Relaxed structures from a DFT study of RuCp2 adsorbed on bare anatase TiO2(101)

They can include metastable forms and reference structures, such as a clean host or a free molecule. Learned potentials proposed many of the starting structures, and made any amorphous part.

A slab (C10H10O96RuTi48), relaxed in r2SCAN+rVV10 with the first 36 atoms held:
165
Lattice="11.3252 0 0 0 10.2475 0 0 0 34" pbc="T T F"
O 3.773 1.525 5
O 7.548 1.525 5
O 11.323 1.525 5
O 1.885 6.649 5
O 5.661 6.649 5
O 9.436 6.649 5
O 1.886 3.627 5.66
O 5.661 3.627 5.66
O 9.436 3.627 5.66
O 3.773 8.751 5.66
O 7.548 8.751 5.66
O 11.323 8.751 5.66
Ti 3.774 3.12 5.878
Ti 7.549 3.12 5.878
Ti 11.324 3.12 5.878
Ti 1.886 8.243 5.878
Ti 5.661 8.243 5.878
Ti 9.436 8.243 5.878
Ti 3.773 0.345 6.408
Ti 7.548 0.345 6.408
Ti 11.323 0.345 6.408
O 3.773 5.083 6.402
O 7.548 5.083 6.402
O 11.323 5.083 6.402
Ti 1.885 5.469 6.408
Ti 5.66 5.469 6.408
Ti 9.435 5.469 6.408
O 1.886 10.207 6.402
O 5.661 10.207 6.402
O 9.436 10.207 6.402
O 3.773 2.171 7.378
O 7.549 2.171 7.378
O 11.324 2.171 7.378
O 1.886 7.295 7.378
O 5.661 7.295 7.378
O 9.436 7.295 7.378
O 7.548 10.164 8.45
O 1.886 5.037 8.455
O 5.66 5.039 8.451
O 9.436 5.039 8.451
O 3.773 10.165 8.45
O 11.323 10.165 8.451
Ti 3.773 1.67 9.32
Ti 7.549 1.67 9.321
Ti 11.324 1.67 9.32
Ti 1.886 6.786 9.321
Ti 5.661 6.792 9.322
Ti 9.436 6.792 9.322
O 1.886 2.069 9.371
O 5.661 2.07 9.37
O 9.436 2.07 9.37
O -0.001 7.191 9.371
O 3.772 7.191 9.371
O 7.548 7.192 9.37
O -0.001 3.564 9.947
O 3.773 3.564 9.948
O 7.549 3.564 9.947
O 1.886 8.688 9.939
O 5.66 8.688 9.94
O 9.436 8.688 9.94
Ti 1.886 3.947 10.003
Ti 5.661 3.951 9.992
Ti 9.436 3.951 9.992
Ti 0 9.072 9.988
Ti 3.772 9.072 9.988
Ti 7.548 9.074 9.988
O 0.001 0.61 10.845
O 3.772 0.609 10.844
O 7.548 0.608 10.842
O 1.886 5.727 10.848
O 5.661 5.732 10.844
O 9.435 5.732 10.844
O 1.885 3.517 11.976
O 5.657 3.528 11.962
O 9.442 3.527 11.962
O 0 8.652 11.954
O 3.772 8.652 11.954
O 7.548 8.652 11.956
Ti 0 0.191 12.808
Ti 3.773 0.19 12.807
Ti 7.549 0.188 12.809
Ti 1.885 5.296 12.815
Ti 5.661 5.309 12.816
Ti 9.435 5.309 12.815
O 1.886 0.574 12.868
O 5.661 0.575 12.86
O 9.437 0.577 12.857
O -0.001 5.692 12.86
O 3.772 5.692 12.86
O 7.548 5.695 12.861
O 7.548 2.069 13.428
O 1.886 7.189 13.429
O 5.661 7.191 13.43
O 9.435 7.191 13.429
O -0.001 2.062 13.46
O 3.774 2.063 13.451
Ti 1.887 2.461 13.524
Ti 5.662 2.469 13.486
Ti 9.435 2.469 13.486
Ti 0 7.586 13.473
Ti 3.77 7.587 13.473
Ti 7.548 7.593 13.48
O 3.775 9.342 14.343
O 7.552 9.346 14.347
O 11.321 9.342 14.342
O 1.885 4.221 14.362
O 5.66 4.225 14.355
O 9.434 4.226 14.354
O 5.678 1.978 15.431
O 9.408 1.981 15.43
O 3.774 7.094 15.42
O 7.548 7.094 15.429
O 11.323 7.096 15.419
O 1.901 1.967 15.478
Ti 1.882 3.798 16.401
Ti 5.656 3.803 16.401
Ti 9.437 3.806 16.399
O 3.773 4.195 16.399
O 7.546 4.194 16.401
O 11.32 4.199 16.39
Ti 0.005 8.941 16.364
Ti 3.773 8.938 16.366
Ti 7.551 8.922 16.392
O 1.889 9.329 16.377
O 5.665 9.315 16.373
O 9.432 9.315 16.383
Ti 5.668 1.021 16.924
Ti 9.431 1.027 16.924
Ti 7.546 6.148 16.929
Ti 0 6.16 16.925
Ti 3.769 6.157 16.924
Ti 1.886 1.028 17.019
O 3.79 0.521 17.141
O 11.31 0.536 17.098
O 7.547 0.512 17.17
O 5.658 5.648 17.159
O 9.435 5.65 17.159
O 1.884 5.656 17.154
O 5.653 2.621 17.809
O 9.442 2.625 17.806
O 1.867 2.662 17.83
O 7.547 7.749 17.806
O 0.005 7.766 17.79
O 3.767 7.763 17.791
H 2.288 9.153 19.062
C 1.888 10.012 19.583
H 11.046 9.489 19.782
H 3.693 1.058 19.957
C 0.525 10.17 20.014
C 2.642 0.874 20.111
C 0.438 1.132 20.765
C 1.74 1.714 20.828
H 10.867 1.54 21.205
H 1.997 2.642 21.315
Ru 1.802 9.988 21.756
H 3.003 7.339 21.951
C 2.605 8.133 22.564
H 0.437 7.601 22.738
C 1.246 8.274 22.978
H 4.402 9.41 22.958
C 3.346 9.233 23.094
C 1.145 9.464 23.761
C 2.443 10.057 23.834
H 0.247 9.846 24.222
H 2.697 0.717 24.359

A slab (C10H10O96RuTi48), relaxed in r2SCAN+rVV10 with the first 36 atoms held:
165
Lattice="11.3252 0 0 0 10.2475 0 0 0 34" pbc="T T F"
O 3.773 1.525 5
O 7.548 1.525 5
O 11.323 1.525 5
O 1.885 6.649 5
O 5.661 6.649 5
O 9.436 6.649 5
O 1.886 3.627 5.66
O 5.661 3.627 5.66
O 9.436 3.627 5.66
O 3.773 8.751 5.66
O 7.548 8.751 5.66
O 11.323 8.751 5.66
Ti 3.774 3.12 5.878
Ti 7.549 3.12 5.878
Ti 11.324 3.12 5.878
Ti 1.886 8.243 5.878
Ti 5.661 8.243 5.878
Ti 9.436 8.243 5.878
Ti 3.773 0.345 6.408
Ti 7.548 0.345 6.408
Ti 11.323 0.345 6.408
O 3.773 5.083 6.402
O 7.548 5.083 6.402
O 11.323 5.083 6.402
Ti 1.885 5.469 6.408
Ti 5.66 5.469 6.408
Ti 9.435 5.469 6.408
O 1.886 10.207 6.402
O 5.661 10.207 6.402
O 9.436 10.207 6.402
O 3.773 2.171 7.378
O 7.549 2.171 7.378
O 11.324 2.171 7.378
O 1.886 7.295 7.378
O 5.661 7.295 7.378
O 9.436 7.295 7.378
O 11.324 10.165 8.45
O 1.886 5.039 8.451
O 5.661 5.04 8.451
O 9.436 5.038 8.453
O 3.774 10.164 8.451
O 7.548 10.164 8.452
Ti 0 1.67 9.32
Ti 3.774 1.669 9.321
Ti 7.549 1.669 9.321
Ti 1.887 6.792 9.321
Ti 5.662 6.793 9.322
Ti 9.436 6.788 9.32
O 1.887 2.07 9.37
O 5.662 2.07 9.37
O 9.437 2.069 9.37
O 3.774 7.192 9.371
O 7.549 7.192 9.372
O 11.323 7.191 9.372
O -0.001 3.564 9.945
O 3.774 3.564 9.946
O 7.549 3.564 9.945
O 1.886 8.688 9.94
O 5.662 8.688 9.942
O 9.436 8.688 9.941
Ti 9.436 3.946 9.997
Ti 1.887 3.95 9.991
Ti 5.662 3.951 9.991
Ti 3.774 9.074 9.989
Ti 7.55 9.074 9.991
Ti 11.323 9.073 9.988
O 0 0.611 10.843
O 3.775 0.608 10.844
O 7.55 0.609 10.845
O 1.888 5.731 10.844
O 5.662 5.731 10.845
O 9.434 5.728 10.845
O 1.884 3.524 11.962
O 5.666 3.526 11.961
O 9.438 3.517 11.968
O -0.001 8.654 11.952
O 3.775 8.652 11.959
O 7.547 8.652 11.96
Ti 0.001 0.19 12.809
Ti 3.776 0.187 12.813
Ti 7.551 0.188 12.815
Ti 1.888 5.308 12.812
Ti 5.661 5.309 12.814
Ti 9.434 5.3 12.806
O 1.888 0.575 12.86
O 5.663 0.574 12.861
O 9.438 0.574 12.861
O 3.774 5.695 12.861
O 7.549 5.692 12.865
O 11.323 5.692 12.856
O 3.776 2.067 13.434
O 7.55 2.064 13.45
O 1.887 7.19 13.427
O 5.662 7.19 13.433
O 9.435 7.189 13.424
O 0.001 2.063 13.454
Ti 1.889 2.467 13.49
Ti 5.662 2.468 13.486
Ti 9.438 2.459 13.51
Ti 3.774 7.592 13.482
Ti 7.551 7.591 13.482
Ti 11.322 7.585 13.468
O -0.001 9.343 14.343
O 1.889 4.223 14.353
O 5.656 4.222 14.353
O 9.437 4.219 14.351
O 3.774 9.346 14.351
O 7.555 9.346 14.352
O 1.91 1.973 15.438
O 5.654 1.973 15.435
O 3.776 7.096 15.43
O 7.546 7.102 15.429
O 11.321 7.096 15.404
O 9.433 1.96 15.463
Ti 1.887 3.799 16.396
Ti 5.662 3.802 16.397
Ti 9.43 3.808 16.378
O 0.001 4.186 16.383
O 3.777 4.191 16.396
O 7.542 4.205 16.377
Ti -0.001 8.934 16.368
Ti 3.776 8.926 16.396
Ti 7.559 8.937 16.393
O 1.891 9.318 16.386
O 5.663 9.317 16.386
O 9.439 9.326 16.399
Ti 1.889 1.025 16.941
Ti 5.661 1.023 16.933
Ti 0 6.144 16.9
Ti 3.774 6.148 16.928
Ti 7.548 6.155 16.926
Ti 9.446 1.037 17.006
O 0.009 0.536 17.108
O 1.888 5.643 17.148
O 9.437 5.655 17.141
O 3.778 0.513 17.176
O 7.543 0.521 17.169
O 5.661 5.647 17.162
O 1.885 2.63 17.813
O 5.671 2.626 17.809
O 9.409 2.682 17.806
O 0.016 7.738 17.77
O 3.771 7.748 17.807
O 7.559 7.756 17.806
H 9.453 8.597 19.529
H 8.462 0.865 19.729
C 10.012 9.48 19.799
C 9.494 0.572 19.863
H 0.755 8.698 20.117
C 0.079 9.538 20.112
C 10.571 1.444 20.235
H 10.504 2.515 20.337
C 0.423 0.653 20.374
H 1.404 1.024 20.634
Ru 10.254 10.238 21.821
H 8.6 8.149 23.011
H 7.719 0.442 23.199
C 9.197 9.008 23.272
C 8.73 0.108 23.372
H 11.235 8.136 23.589
C 10.592 9.002 23.577
C 9.835 0.934 23.741
C 10.987 0.098 23.864
H 9.805 2 23.899
H 0.655 0.423 24.133

A slab (C10H10O96RuTi48), relaxed in r2SCAN+rVV10 with the first 36 atoms held:
165
Lattice="11.3252 0 0 0 10.2475 0 0 0 34" pbc="T T F"
O 3.773 1.525 5
O 7.548 1.525 5
O 11.323 1.525 5
O 1.885 6.649 5
O 5.661 6.649 5
O 9.436 6.649 5
O 1.886 3.627 5.66
O 5.661 3.627 5.66
O 9.436 3.627 5.66
O 3.773 8.751 5.66
O 7.548 8.751 5.66
O 11.323 8.751 5.66
Ti 3.774 3.12 5.878
Ti 7.549 3.12 5.878
Ti 11.324 3.12 5.878
Ti 1.886 8.243 5.878
Ti 5.661 8.243 5.878
Ti 9.436 8.243 5.878
Ti 3.773 0.345 6.408
Ti 7.548 0.345 6.408
Ti 11.323 0.345 6.408
O 3.773 5.083 6.402
O 7.548 5.083 6.402
O 11.323 5.083 6.402
Ti 1.885 5.469 6.408
Ti 5.66 5.469 6.408
Ti 9.435 5.469 6.408
O 1.886 10.207 6.402
O 5.661 10.207 6.402
O 9.436 10.207 6.402
O 3.773 2.171 7.378
O 7.549 2.171 7.378
O 11.324 2.171 7.378
O 1.886 7.295 7.378
O 5.661 7.295 7.378
O 9.436 7.295 7.378
O 7.548 10.164 8.45
O 1.885 5.037 8.455
O 5.66 5.039 8.451
O 9.436 5.039 8.451
O 3.774 10.165 8.451
O 11.323 10.165 8.45
Ti 3.773 1.67 9.32
Ti 7.548 1.67 9.321
Ti 11.324 1.67 9.32
Ti 1.886 6.786 9.321
Ti 5.661 6.792 9.322
Ti 9.436 6.792 9.322
O 1.886 2.069 9.371
O 5.661 2.07 9.37
O 9.436 2.07 9.37
O -0.001 7.191 9.371
O 3.773 7.191 9.371
O 7.549 7.192 9.37
O 3.773 3.564 9.947
O 7.548 3.564 9.947
O 11.324 3.564 9.948
O 1.886 8.688 9.939
O 5.661 8.688 9.94
O 9.437 8.688 9.94
Ti 1.886 3.947 10.003
Ti 5.661 3.951 9.991
Ti 9.436 3.951 9.992
Ti 0 9.072 9.988
Ti 3.772 9.072 9.988
Ti 7.549 9.074 9.988
O 0 0.609 10.844
O 3.771 0.61 10.845
O 7.549 0.608 10.842
O 1.886 5.727 10.848
O 5.662 5.732 10.844
O 9.436 5.732 10.844
O 1.887 3.517 11.976
O 5.655 3.527 11.962
O 9.44 3.528 11.962
O 0 8.652 11.954
O 3.772 8.652 11.954
O 7.549 8.652 11.956
Ti -0.001 0.19 12.807
Ti 3.772 0.191 12.807
Ti 7.548 0.188 12.809
Ti 1.887 5.296 12.815
Ti 5.663 5.309 12.815
Ti 9.436 5.309 12.816
O 1.886 0.574 12.868
O 5.66 0.577 12.857
O 9.436 0.575 12.86
O 0 5.692 12.86
O 3.773 5.692 12.86
O 7.549 5.695 12.861
O 7.549 2.07 13.428
O 1.886 7.189 13.428
O 5.662 7.191 13.429
O 9.436 7.191 13.43
O 3.773 2.062 13.46
O 11.323 2.063 13.451
Ti 1.885 2.461 13.524
Ti 5.662 2.469 13.486
Ti 9.435 2.469 13.486
Ti 0.002 7.587 13.473
Ti 3.772 7.586 13.472
Ti 7.549 7.593 13.48
O 3.777 9.342 14.341
O 7.546 9.346 14.347
O 11.322 9.342 14.343
O 1.887 4.221 14.362
O 5.663 4.226 14.354
O 9.438 4.225 14.355
O 5.69 1.981 15.43
O 9.419 1.978 15.431
O 3.774 7.096 15.419
O 7.549 7.094 15.429
O 11.323 7.094 15.42
O 1.871 1.968 15.478
Ti 1.89 3.798 16.401
Ti 5.661 3.806 16.399
Ti 9.441 3.803 16.401
O 0 4.195 16.399
O 3.777 4.199 16.39
O 7.551 4.194 16.401
Ti -0.001 8.938 16.366
Ti 3.767 8.941 16.363
Ti 7.546 8.922 16.392
O 1.883 9.329 16.376
O 5.665 9.315 16.383
O 9.432 9.315 16.372
Ti 5.667 1.027 16.924
Ti 9.429 1.021 16.924
Ti 7.551 6.148 16.929
Ti 0.003 6.157 16.924
Ti 3.772 6.16 16.924
Ti 1.886 1.028 17.019
O 3.787 0.536 17.097
O 11.307 0.521 17.141
O 7.55 0.512 17.17
O 5.662 5.65 17.159
O 9.44 5.648 17.159
O 1.888 5.657 17.154
O 5.655 2.625 17.806
O 9.445 2.621 17.809
O 1.905 2.662 17.83
O 7.55 7.749 17.806
O 0.005 7.763 17.791
O 3.767 7.767 17.79
H 1.491 9.152 19.056
C 1.891 10.011 19.579
H 4.059 9.489 19.777
H 0.083 1.053 19.958
C 3.253 10.169 20.01
C 1.135 0.869 20.111
C 3.339 1.128 20.765
C 2.036 1.708 20.831
H 4.235 1.536 21.207
H 1.778 2.634 21.321
Ru 1.977 9.979 21.752
H 0.769 7.332 21.936
C 1.171 8.121 22.552
H 3.338 7.582 22.715
C 2.533 8.255 22.962
H 10.705 9.401 22.961
C 0.436 9.221 23.091
C 2.64 9.441 23.752
C 1.343 10.037 23.833
H 3.541 9.817 24.211
H 1.094 0.695 24.364

A slab (C10H10O96RuTi48), relaxed in r2SCAN+rVV10 with the first 36 atoms held:
165
Lattice="11.3252 0 0 0 10.2475 0 0 0 34" pbc="T T F"
O 3.773 1.525 5
O 7.548 1.525 5
O 11.323 1.525 5
O 1.885 6.649 5
O 5.661 6.649 5
O 9.436 6.649 5
O 1.886 3.627 5.66
O 5.661 3.627 5.66
O 9.436 3.627 5.66
O 3.773 8.751 5.66
O 7.548 8.751 5.66
O 11.323 8.751 5.66
Ti 3.774 3.12 5.878
Ti 7.549 3.12 5.878
Ti 11.324 3.12 5.878
Ti 1.886 8.243 5.878
Ti 5.661 8.243 5.878
Ti 9.436 8.243 5.878
Ti 3.773 0.345 6.408
Ti 7.548 0.345 6.408
Ti 11.323 0.345 6.408
O 3.773 5.083 6.402
O 7.548 5.083 6.402
O 11.323 5.083 6.402
Ti 1.885 5.469 6.408
Ti 5.66 5.469 6.408
Ti 9.435 5.469 6.408
O 1.886 10.207 6.402
O 5.661 10.207 6.402
O 9.436 10.207 6.402
O 3.773 2.171 7.378
O 7.549 2.171 7.378
O 11.324 2.171 7.378
O 1.886 7.295 7.378
O 5.661 7.295 7.378
O 9.436 7.295 7.378
O 1.886 5.039 8.452
O 5.661 5.039 8.452
O 9.436 5.039 8.452
O 3.774 10.164 8.451
O 7.548 10.164 8.451
O 11.323 10.164 8.451
Ti 3.774 1.669 9.321
Ti 7.549 1.669 9.321
Ti 11.323 1.669 9.321
Ti 1.886 6.79 9.321
Ti 5.661 6.791 9.322
Ti 9.436 6.791 9.322
O 1.886 2.069 9.37
O 5.661 2.069 9.37
O 9.436 2.069 9.37
O 3.773 7.191 9.371
O 7.548 7.192 9.371
O 11.324 7.191 9.371
O 3.773 3.564 9.945
O 7.548 3.564 9.946
O 11.324 3.564 9.945
O 1.886 8.688 9.941
O 5.661 8.688 9.942
O 9.436 8.688 9.941
Ti 1.886 3.948 9.995
Ti 5.661 3.95 9.993
Ti 9.436 3.95 9.993
Ti 3.773 9.073 9.989
Ti 7.548 9.074 9.991
Ti 11.324 9.073 9.989
O 3.773 0.609 10.844
O 7.548 0.608 10.844
O 11.324 0.609 10.844
O 1.886 5.729 10.845
O 5.662 5.731 10.845
O 9.435 5.731 10.845
O 1.886 3.521 11.966
O 5.66 3.525 11.963
O 9.437 3.525 11.963
O 3.774 8.651 11.956
O 7.549 8.65 11.959
O 11.323 8.651 11.956
Ti 3.773 0.188 12.809
Ti 7.548 0.186 12.813
Ti 11.323 0.188 12.809
Ti 1.886 5.304 12.812
Ti 5.662 5.307 12.814
Ti 9.435 5.307 12.814
O 1.886 0.573 12.861
O 5.66 0.573 12.86
O 9.436 0.573 12.86
O 3.773 5.693 12.86
O 7.548 5.694 12.862
O 11.324 5.693 12.86
O 3.773 2.064 13.446
O 7.548 2.066 13.437
O 11.323 2.064 13.446
O 1.886 7.189 13.429
O 5.661 7.189 13.432
O 9.436 7.189 13.432
Ti 1.886 2.463 13.5
Ti 5.661 2.466 13.49
Ti 9.435 2.466 13.49
Ti -0.001 7.587 13.477
Ti 3.773 7.587 13.477
Ti 7.549 7.592 13.485
O 3.773 9.343 14.347
O 11.324 9.344 14.347
O 1.886 4.22 14.354
O 5.661 4.221 14.354
O 9.436 4.221 14.354
O 7.548 9.345 14.35
O 1.885 1.966 15.449
O 5.671 1.971 15.437
O 9.427 1.971 15.437
O 0 7.095 15.422
O 3.773 7.095 15.422
O 7.549 7.096 15.432
Ti 1.886 3.805 16.392
Ti 5.66 3.804 16.396
Ti 9.436 3.804 16.396
O 3.774 4.195 16.39
O 7.549 4.194 16.393
O 11.323 4.195 16.389
Ti 0 8.934 16.375
Ti 3.771 8.934 16.375
Ti 7.548 8.926 16.397
O 1.886 9.322 16.387
O 5.662 9.319 16.385
O 9.435 9.319 16.384
Ti 5.666 1.026 16.941
Ti 9.432 1.025 16.941
Ti 7.549 6.15 16.933
Ti -0.001 6.153 16.925
Ti 3.773 6.154 16.926
Ti 1.886 1.029 16.968
O 3.776 0.524 17.143
O 11.321 0.523 17.145
O 7.549 0.519 17.165
O 5.66 5.647 17.154
O 9.437 5.647 17.155
O 1.886 5.651 17.151
O 1.885 2.648 17.811
O 5.656 2.633 17.807
O 9.442 2.632 17.808
O 3.774 7.758 17.793
O 7.549 7.751 17.805
O 11.322 7.757 17.793
H 3.771 1.907 19.444
H 11.321 1.883 19.458
H 0.004 9.402 19.467
H 3.8 9.425 19.457
C 0.043 1.24 20.322
C 3.739 1.264 20.309
C 0.047 10.055 20.324
C 3.755 10.079 20.314
Ru 1.899 0.534 21.244
C 0.099 1.681 21.677
C 3.685 1.708 21.664
C 0.108 9.618 21.682
C 3.709 9.645 21.672
H 0.106 2.708 22.008
H 3.666 2.735 21.993
H 0.123 8.592 22.015
H 3.712 8.619 22.008
C 0.14 0.527 22.518
C 3.667 0.555 22.507
H 0.185 0.53 23.596
H 3.629 0.558 23.585
